Relaxed point defects in LuMoP3O12 (R3c)

Each is one defect in a periodic cell, named by the atoms that it adds and removes. Nearby atoms may have rearranged, and its site needn't be the most stable one. Unless it was free, the lattice is the bulk crystal's, which may come from another functional.

One interstitial Ag atom (AgLu4Mo4O48P12, net moment 1 μB), relaxed in r2SCAN with the lattice free:
69
Lattice="8.8065 0.0207 0.0589 4.3852 -7.6534 0.0212 17.5322 10.2429 -14.6917" pbc="T T T"
O 27.265 6.687 -14.222
Mo 21.88 7.674 -14.238
O 27.527 3.824 -14.095
O 24.877 5.259 -13.908
O 22.254 9.282 -13.343
O 23.049 6.74 -13.126
P 18.881 7.201 -12.966
O 20.464 7.328 -13.019
P 27.365 2.983 -12.879
P 23.918 5.429 -12.793
O 22.935 4.312 -12.638
O 18.31 8.536 -12.627
O 19.861 2.546 -12.294
O 17.614 3.586 -11.868
O 18.589 6.17 -11.791
Lu 21.972 2.668 -11.648
O 15.856 5.786 -11.53
Mo 17.478 5.167 -10.577
O 23.714 2.434 -10.42
O 21.452 4.231 -10.232
O 21.137 1.317 -10.141
Ag 18.76 1.994 -10.076
O 19.052 4.387 -9.563
O 16.381 4.118 -9.43
O 21.861 -0.97 -9.309
P 15.632 2.726 -9.221
P 20.984 0.288 -9.06
P 20.53 4.583 -9.111
O 19.534 -0.122 -8.953
O 16.717 1.704 -8.936
O 11.933 5.936 -8.616
Lu 17.586 -0.101 -7.968
O 14.662 2.9 -8.001
O 11.969 3.489 -7.997
O 12.736 0.918 -7.781
O 18.6 1.449 -6.873
Mo 13.11 2.539 -6.789
O 18.659 -1.373 -6.615
O 16.14 0.25 -6.481
O 17.783 -3.527 -5.792
O 14.292 1.635 -5.619
P 10.111 2.034 -5.617
O 11.706 2.13 -5.603
P 18.589 -2.223 -5.397
O 14.132 -0.823 -5.421
P 15.117 0.296 -5.41
O 9.573 3.412 -5.431
O 11.098 -2.683 -4.912
Lu 13.197 -2.491 -4.419
O 9.731 1.095 -4.405
O 8.938 -1.52 -4.339
O 7.071 0.438 -4.094
O 15.016 -2.432 -3.283
Mo 8.71 -0.009 -3.139
O 12.57 -0.942 -3.031
O 12.733 -3.893 -2.869
O 10.264 -0.515 -2.215
O 12.873 -6.189 -1.974
P 6.829 -2.416 -1.996
O 7.686 -1.068 -1.964
O 10.715 -4.988 -1.823
P 12.187 -4.755 -1.8
P 11.808 -0.527 -1.827
O 7.749 -3.553 -1.712
O 3.332 0.807 -1.362
O 5.774 -2.245 -0.834
Lu 8.853 -5.109 -0.729
O 3.135 -1.626 -0.742
O 3.894 -4.221 -0.474
